Relaxed structures from a DFT study of Fe on Ga's site at the Ga core of the 90° Shockley partial in GaAs (F-43m)

They can include metastable forms and reference structures, such as a clean host or a free molecule. Learned potentials proposed many of the starting structures, and made any amorphous part.

The defect in the dipole's cell (As288FeGa287, charge +1, net moment 4 μB), relaxed in r2SCAN:
576
Lattice="19.6274 -19.6999 0.0151 21.968 19.6999 -0.0305 0 0 16.0337" pbc="T T T"
As 20.441 -16.824 0.016
Ga 22.731 -15.992 0.019
As 15.681 -13.535 0.013
As 22.625 -13.537 0.011
Ga 18.003 -12.712 0.014
Ga 24.904 -12.674 0.004
As 10.98 -10.257 0.024
As 17.97 -10.252 0.009
Ga 20.289 -9.436 0.007
As 20.324 -6.976 0.004
As 27.201 -6.984 -0.002
Ga 15.701 -6.15 0
Ga 22.64 -6.152 0.001
Ga 29.505 -6.197 0.018
Ga 8.622 -6.101 0.02
As 22.761 -3.691 -0.003
As 29.562 -3.74 0.011
As 8.551 -3.628 0.023
Ga 3.827 -2.865 0.021
Ga 18.182 -2.876 -0.004
As 18.505 -0.429 -0.005
Ga 1.125 0.419 0.027
As 35.447 2.825 0.005
As 7.642 2.908 -0.004
As 21.128 2.871 -0.009
Ga 23.464 3.712 -0.009
Ga 37.76 3.708 -0.009
As 30.599 6.104 0.032
As 16.677 6.158 -0.001
As 23.578 6.166 -0.004
Ga 18.981 6.974 -0.006
Ga 25.91 6.982 0.002
Ga 32.938 6.953 0.002
As 12.135 9.42 -0.013
As 19.014 9.425 0.001
As 25.952 9.445 -0.001
Ga 14.432 10.21 0.025
Ga 21.314 10.258 -0.006
Ga 28.28 10.271 0.012
As 21.283 12.716 -0.009
As 28.267 12.741 -0.002
Ga 16.691 13.465 -0.009
Ga 23.588 13.543 -0.01
As 23.487 15.999 -0.018
Ga 18.854 16.798 -0.018
As 3.476 -0.414 0.09
Ga 8.096 0.466 0.101
Ga 13.84 0.597 0.138
Ga 30.584 3.618 0.085
As 14.406 12.647 0.068
Ga 31.874 -3.015 0.216
As 32.432 -0.626 0.726
Fe 11.441 0.646 1.517
As 34.726 -0.617 1.743
As 12.229 -3.598 1.883
As 28.787 -0.473 1.946
Ga 24.316 0.429 1.928
As 10.922 2.963 1.94
As 16.987 -16.818 2.014
Ga 19.292 -15.985 2.019
As 19.172 -13.534 2.015
As 26.045 -13.497 1.994
Ga 14.472 -12.75 2.019
Ga 21.477 -12.714 2.013
As 14.467 -10.268 2.012
As 21.44 -10.259 2.008
As 28.304 -10.247 1.99
Ga 30.614 -9.502 2.001
Ga 9.815 -9.399 2.032
Ga 16.801 -9.439 2.015
Ga 23.74 -9.43 2.008
As 30.606 -7.076 2.007
As 16.84 -6.969 2.017
As 23.768 -6.979 2.004
As 9.827 -6.907 2.023
Ga 19.177 -6.157 2.009
Ga 26.072 -6.17 2
Ga 12.176 -6.08 1.956
As 5.048 -3.661 2.031
As 19.301 -3.695 2.011
As 26.164 -3.714 1.995
Ga 35.108 -3.036 2.009
Ga 21.638 -2.86 1.997
Ga 28.469 -2.93 2.011
Ga 14.646 -2.844 1.973
As 15.055 -0.401 2.026
As 21.956 -0.411 1.977
Ga 17.404 0.419 1.985
Ga 39.282 0.43 1.973
As 4.248 2.873 2.006
As 17.68 2.866 1.994
As 24.627 2.874 1.983
Ga 34.156 3.571 2.01
Ga 19.998 3.697 1.992
Ga 27.003 3.671 1.995
Ga 6.495 3.766 1.981
Ga 13.18 3.817 2.006
As 27.083 6.139 2
As 34.101 6.071 1.997
As 13.256 6.236 2.004
As 20.114 6.151 1.998
Ga 29.432 6.941 2.041
Ga 8.698 7.025 1.951
Ga 15.565 6.979 2.01
Ga 22.427 6.987 1.999
As 15.577 9.415 2.024
As 22.47 9.446 2
As 29.46 9.429 2.016
Ga 17.868 10.237 2.006
Ga 24.787 10.274 2.001
As 17.834 12.685 2.006
As 24.77 12.736 1.997
Ga 20.119 13.522 1.996
Ga 27.09 13.575 2.004
As 20.012 15.976 1.985
Ga 22.293 16.815 1.983
As 21.972 19.272 1.987
Ga 32.892 -6.3 2.115
Ga 7.373 -2.783 2.066
Ga 4.694 0.43 2.062
As 31.706 2.772 2.138
As 32.856 -3.87 2.24
As 7.108 -0.322 2.196
Ga 31.032 0.398 2.453
As 11.726 -0.386 3.71
Ga 11.168 -2.785 3.946
As 38.084 -0.431 3.916
Ga 27.64 0.407 3.899
Ga 35.698 0.414 3.881
As 20.445 -16.825 4.021
Ga 22.734 -15.994 4.027
As 15.678 -13.547 4.017
As 22.619 -13.544 4.018
Ga 18 -12.721 4.017
Ga 24.907 -12.715 4.014
As 10.981 -10.268 4.029
As 17.972 -10.262 4.014
As 24.864 -10.27 4.01
Ga 27.157 -9.47 4
Ga 13.306 -9.401 4.01
Ga 20.29 -9.442 4.011
As 20.327 -6.984 4.007
As 27.157 -7.038 4.005
As 13.325 -6.913 3.992
Ga 29.467 -6.331 4.01
Ga 22.639 -6.153 4.005
Ga 15.678 -6.116 4.016
Ga 8.671 -6.017 4.036
As 29.459 -3.916 4
As 36.241 -3.768 4.032
As 22.757 -3.697 3.998
As 15.768 -3.644 4.021
As 8.693 -3.508 4.045
Ga 3.797 -2.875 4.021
Ga 18.148 -2.854 4.006
Ga 25.071 -2.873 3.994
As 3.474 -0.418 4.013
As 18.454 -0.405 4.032
As 25.339 -0.42 3.967
Ga 1.146 0.421 3.993
Ga 20.826 0.422 3.995
As 28.143 2.829 4.022
As 14.274 2.878 3.975
As 21.132 2.871 3.992
As 35.418 2.856 3.997
As 7.567 3.002 4.01
Ga 16.572 3.69 4.004
Ga 23.471 3.703 3.988
Ga 37.757 3.696 3.98
Ga 9.831 3.846 3.969
As 16.675 6.141 4.011
As 23.586 6.163 3.997
As 9.835 6.265 3.958
Ga 32.939 6.939 4.011
Ga 12.131 7.028 4.009
Ga 18.976 6.963 4.004
Ga 25.919 6.986 4
As 19.01 9.415 4.006
As 12.128 9.452 4.009
As 25.966 9.456 4.001
Ga 14.439 10.197 4.037
Ga 21.309 10.252 4.004
Ga 28.298 10.295 4.013
As 21.276 12.708 4
As 28.305 12.78 4.004
Ga 16.691 13.482 4.018
Ga 23.579 13.534 3.998
As 23.467 15.989 3.989
Ga 18.857 16.817 3.981
Ga 14.007 0.418 4.073
Ga 30.567 3.61 4.133
As 30.593 6.096 4.074
As 14.424 12.625 4.078
Ga 31.669 -3.042 4.243
Ga 8.077 0.616 4.315
As 31.152 -0.637 4.772
Ga 10.295 0.603 5.389
As 28.846 -0.62 5.76
As 34.783 -0.48 5.93
Ga 39.261 0.418 5.93
As 10.933 2.932 5.919
As 16.963 -16.828 6.018
Ga 19.275 -15.999 6.023
As 19.162 -13.543 6.024
As 26.038 -13.498 6.033
Ga 14.51 -12.709 6.022
Ga 21.468 -12.723 6.023
As 21.431 -10.267 6.018
As 14.487 -10.242 6.01
As 28.304 -10.245 6.007
Ga 30.608 -9.477 6.031
Ga 9.816 -9.404 6.034
Ga 16.817 -9.428 6.015
Ga 23.73 -9.44 6.012
As 16.854 -6.966 6.006
As 23.754 -6.991 6.011
As 30.604 -7.048 6.038
As 9.827 -6.913 6.035
Ga 19.186 -6.152 6.008
Ga 26.057 -6.198 6.009
Ga 12.174 -6.072 6.016
As 26.124 -3.752 6.008
As 5 -3.704 6.021
As 19.31 -3.695 5.998
As 12.229 -3.585 6.022
Ga 28.424 -3.024 5.984
Ga 21.645 -2.862 6.001
Ga 35.083 -2.944 6.019
Ga 7.302 -2.817 6.027
As 21.957 -0.413 5.993
Ga 24.284 0.44 5.984
As 4.229 2.876 6.023
As 17.688 2.864 6.007
As 24.607 2.884 6.001
Ga 13.219 3.731 5.986
Ga 20.006 3.69 5.999
Ga 26.967 3.698 5.998
Ga 34.236 3.687 6.04
Ga 6.487 3.762 6.034
As 20.118 6.148 6.006
As 34.155 6.149 6.013
As 13.253 6.175 5.994
As 27.07 6.158 6.012
Ga 8.696 7.021 5.979
Ga 15.552 6.965 6.018
Ga 22.43 6.977 6.002
Ga 29.416 6.968 6.05
As 15.574 9.405 6.038
As 22.467 9.434 6.006
As 29.454 9.445 6.025
Ga 17.87 10.224 6.011
Ga 24.782 10.256 6.006
As 17.843 12.669 6.01
As 24.752 12.714 6.001
Ga 20.121 13.53 6.002
Ga 27.067 13.542 6.002
As 20.013 15.988 5.99
Ga 22.296 16.825 5.992
As 21.991 19.285 5.966
Ga 32.9 -6.288 6.092
Ga 14.634 -2.791 6.053
As 6.749 -0.405 6.106
Ga 4.471 0.415 6.066
Ga 17.314 0.421 6.061
As 32.87 -3.855 6.172
As 14.926 -0.338 6.191
As 31.907 2.823 6.153
Ga 32.554 0.442 6.46
As 10.184 -0.4 7.667
Ga 10.814 -2.789 7.923
As 25.489 -0.416 7.929
Ga 27.887 0.42 7.893
Ga 35.94 0.389 7.886
Ga 9.862 3.782 7.936
As 20.429 -16.827 8.032
Ga 22.716 -15.994 8.033
As 15.683 -13.537 8.03
As 22.62 -13.538 8.029
Ga 18.004 -12.713 8.031
Ga 24.898 -12.673 8.022
As 10.98 -10.259 8.041
As 17.971 -10.253 8.024
As 24.875 -10.23 8.019
Ga 13.315 -9.428 8.018
Ga 20.289 -9.434 8.023
Ga 27.176 -9.424 8.008
As 13.358 -6.955 7.995
As 20.323 -6.974 8.018
As 27.199 -6.979 8.016
Ga 29.504 -6.195 8.034
Ga 8.595 -6.126 8.038
Ga 15.704 -6.147 8.014
Ga 22.639 -6.149 8.016
As 36.234 -3.793 8.006
As 8.504 -3.668 8.04
As 15.831 -3.689 8.005
As 22.758 -3.688 8.01
As 29.562 -3.738 8.028
Ga 3.812 -2.869 8.038
Ga 18.189 -2.871 8.01
Ga 25.078 -2.859 8.006
As 18.531 -0.426 8
As 38.241 -0.436 7.972
Ga 1.11 0.415 8.046
Ga 20.848 0.424 7.99
As 35.449 2.824 8.023
As 7.624 2.881 8.008
As 21.135 2.872 8.007
As 28.177 2.858 7.98
As 14.36 3.006 8.007
Ga 23.466 3.71 8.006
Ga 37.762 3.706 8.009
Ga 16.64 3.758 8.011
As 30.598 6.103 8.048
As 9.836 6.214 7.967
As 16.71 6.191 8.02
As 23.577 6.164 8.012
Ga 12.133 6.99 7.995
Ga 19.003 6.995 8.012
Ga 25.908 6.976 8.018
Ga 32.937 6.952 8.019
As 12.132 9.418 8.004
As 19.024 9.44 8.018
As 25.945 9.436 8.016
Ga 14.429 10.21 8.042
Ga 21.321 10.266 8.011
Ga 28.271 10.257 8.03
As 21.283 12.72 8.008
As 28.246 12.721 8.015
Ga 16.692 13.466 8.008
Ga 23.586 13.542 8.007
As 23.477 15.997 7.999
Ga 18.857 16.799 7.999
As 3.45 -0.419 8.105
Ga 7.898 0.401 8.089
Ga 30.582 3.618 8.102
As 14.406 12.648 8.085
Ga 31.874 -3.014 8.232
Ga 13.884 0.625 8.269
As 32.433 -0.625 8.743
Ga 11.646 0.618 9.304
As 34.728 -0.616 9.761
As 12.245 -3.58 9.87
Ga 24.319 0.43 9.945
As 10.967 2.935 9.913
As 16.987 -16.819 10.035
Ga 19.291 -15.987 10.04
As 19.172 -13.535 10.034
As 26.041 -13.502 10.008
Ga 14.473 -12.752 10.035
Ga 21.476 -12.714 10.032
As 14.469 -10.271 10.028
As 21.439 -10.259 10.025
As 28.302 -10.247 10.005
Ga 30.612 -9.5 10.016
Ga 9.817 -9.397 10.049
Ga 16.803 -9.44 10.031
Ga 23.738 -9.428 10.025
As 30.605 -7.074 10.024
As 16.844 -6.971 10.031
As 23.766 -6.976 10.02
As 9.831 -6.905 10.035
Ga 19.179 -6.155 10.025
Ga 26.07 -6.167 10.017
Ga 12.18 -6.064 9.961
As 5.028 -3.673 10.049
As 19.306 -3.694 10.025
As 26.161 -3.71 10.012
Ga 35.109 -3.036 10.026
Ga 21.641 -2.857 10.013
Ga 28.467 -2.929 10.028
Ga 14.684 -2.816 9.986
As 28.783 -0.472 9.962
As 15.215 -0.404 10.046
As 21.964 -0.408 9.993
Ga 17.5 0.414 10.029
Ga 39.289 0.43 10
As 4.233 2.871 10.02
As 17.713 2.87 10.013
As 24.628 2.876 10.002
Ga 34.156 3.57 10.027
Ga 20.016 3.702 10.015
Ga 27.002 3.671 10.014
Ga 6.481 3.758 9.979
Ga 13.206 3.828 9.979
As 27.083 6.14 10.017
As 34.101 6.07 10.014
As 13.268 6.245 10.015
As 20.126 6.156 10.016
Ga 8.693 7.024 9.96
Ga 15.573 6.991 10.022
Ga 22.434 6.99 10.018
As 15.582 9.424 10.041
As 22.472 9.447 10.018
As 29.462 9.429 10.033
Ga 17.872 10.244 10.024
Ga 24.787 10.271 10.019
As 17.836 12.691 10.024
As 24.763 12.732 10.015
Ga 20.122 13.526 10.015
Ga 27.081 13.566 10.022
As 20.013 15.979 10.004
Ga 22.295 16.818 10.005
As 21.983 19.275 10.022
Ga 32.892 -6.3 10.132
Ga 7.347 -2.802 10.085
Ga 4.647 0.424 10.092
Ga 29.433 6.942 10.059
As 7.026 -0.348 10.228
As 31.705 2.772 10.155
As 32.856 -3.87 10.257
Ga 31.03 0.398 10.468
As 11.777 -0.377 11.609
Ga 11.191 -2.763 11.925
As 38.083 -0.431 11.937
Ga 27.639 0.408 11.918
Ga 35.698 0.414 11.899
Ga 9.838 3.824 11.925
As 20.448 -16.826 12.044
Ga 22.738 -15.995 12.047
As 15.678 -13.546 12.036
As 22.621 -13.544 12.037
Ga 18 -12.721 12.035
Ga 24.908 -12.716 12.027
As 10.982 -10.267 12.046
As 17.972 -10.262 12.031
As 24.864 -10.27 12.026
Ga 27.157 -9.47 12.014
Ga 13.307 -9.401 12.022
Ga 20.29 -9.441 12.029
As 20.327 -6.983 12.025
As 27.156 -7.038 12.021
As 13.33 -6.913 11.996
Ga 29.466 -6.33 12.027
Ga 22.639 -6.151 12.023
Ga 15.684 -6.122 12.031
Ga 8.678 -6.01 12.045
As 29.458 -3.915 12.016
As 36.241 -3.767 12.05
As 15.785 -3.655 12.031
As 22.756 -3.695 12.017
As 8.708 -3.5 12.048
Ga 3.802 -2.874 12.046
Ga 18.163 -2.857 12.026
Ga 25.07 -2.871 12.013
As 25.338 -0.418 11.988
Ga 1.161 0.422 12.037
Ga 14.059 0.402 12.018
Ga 20.867 0.423 12.032
As 28.143 2.83 12.041
As 14.281 2.873 11.963
As 21.143 2.873 12.018
As 35.418 2.856 12.015
As 7.566 3 12.007
Ga 16.575 3.691 12.006
Ga 23.478 3.706 12.011
Ga 37.758 3.696 12
As 16.679 6.143 12.023
As 9.839 6.25 11.954
As 23.59 6.166 12.017
Ga 32.939 6.94 12.027
Ga 12.13 7.03 12.01
Ga 18.98 6.965 12.018
Ga 25.922 6.989 12.019
As 19.012 9.417 12.022
As 12.127 9.453 12.023
As 25.969 9.458 12.019
Ga 21.311 10.254 12.022
Ga 28.301 10.299 12.029
As 21.278 12.71 12.019
As 28.31 12.784 12.019
Ga 16.691 13.483 12.036
Ga 23.581 13.536 12.017
As 23.471 15.991 12.01
Ga 18.857 16.817 12.001
As 3.496 -0.415 12.077
As 18.516 -0.412 12.074
As 30.593 6.097 12.092
Ga 14.439 10.198 12.053
As 14.424 12.626 12.095
Ga 30.567 3.611 12.15
Ga 31.668 -3.042 12.26
Ga 8.066 0.612 12.293
As 31.15 -0.637 12.787
Ga 10.335 0.642 13.245
As 28.846 -0.621 13.777
As 34.779 -0.481 13.945
As 10.916 2.952 13.909
Ga 13.196 3.739 13.946
As 16.966 -16.826 14.038
Ga 19.278 -15.997 14.044
As 19.163 -13.542 14.043
As 26.046 -13.495 14.046
Ga 14.509 -12.707 14.039
Ga 21.47 -12.723 14.041
As 21.431 -10.267 14.036
As 14.485 -10.24 14.026
As 28.308 -10.249 14.019
Ga 30.61 -9.477 14.046
Ga 9.818 -9.4 14.05
Ga 16.816 -9.428 14.033
Ga 23.731 -9.441 14.028
As 16.853 -6.968 14.026
As 23.754 -6.991 14.028
As 9.833 -6.907 14.046
Ga 19.187 -6.155 14.028
Ga 26.058 -6.199 14.027
Ga 12.181 -6.078 14.02
As 26.124 -3.753 14.026
As 5.026 -3.689 14.04
As 19.312 -3.699 14.022
As 12.242 -3.593 14.008
Ga 28.424 -3.025 14.002
Ga 21.648 -2.864 14.024
Ga 35.082 -2.944 14.036
Ga 7.34 -2.812 14.041
As 21.972 -0.416 14.032
Ga 24.295 0.441 14.013
Ga 39.259 0.419 13.951
As 4.248 2.879 14.043
As 17.675 2.864 14.02
As 24.611 2.885 14.024
Ga 20.002 3.691 14.019
Ga 26.97 3.7 14.018
Ga 6.504 3.768 14.037
As 20.115 6.148 14.023
As 34.154 6.15 14.03
As 13.25 6.179 13.999
As 27.073 6.161 14.031
Ga 8.706 7.016 13.978
Ga 15.551 6.964 14.025
Ga 22.43 6.979 14.021
As 22.47 9.437 14.024
As 29.456 9.449 14.041
Ga 17.869 10.222 14.027
Ga 24.787 10.262 14.023
As 17.843 12.667 14.027
As 24.762 12.722 14.019
Ga 20.121 13.529 14.021
Ga 27.081 13.554 14.018
As 20.014 15.987 14.009
Ga 22.298 16.825 14.012
As 21.988 19.285 13.993
As 30.604 -7.049 14.054
Ga 32.9 -6.288 14.109
Ga 14.641 -2.823 14.056
Ga 4.55 0.425 14.118
Ga 17.334 0.422 14.07
Ga 34.235 3.688 14.057
Ga 29.418 6.971 14.068
As 15.574 9.404 14.053
As 32.868 -3.855 14.189
As 6.869 -0.388 14.181
As 14.927 -0.366 14.154
As 31.907 2.824 14.169
Ga 32.551 0.442 14.476
As 10.545 -0.334 15.597
Ga 10.889 -2.785 15.94
Ga 27.893 0.42 15.913
Ga 35.934 0.39 15.901
Ga 9.872 3.807 15.943
As 24.878 -10.231 16.034
Ga 13.314 -9.426 16.035
Ga 27.18 -9.43 16.023
As 13.354 -6.952 16.012
As 36.232 -3.794 16.023
As 15.822 -3.691 16.028
Ga 25.08 -2.861 16.025
As 25.497 -0.419 15.953
As 38.232 -0.437 15.986
Ga 20.836 0.423 16.016
As 28.18 2.858 15.999
As 14.254 2.995 16.016
Ga 16.591 3.713 16.022
As 9.844 6.232 15.981
Ga 12.141 6.993 16.008
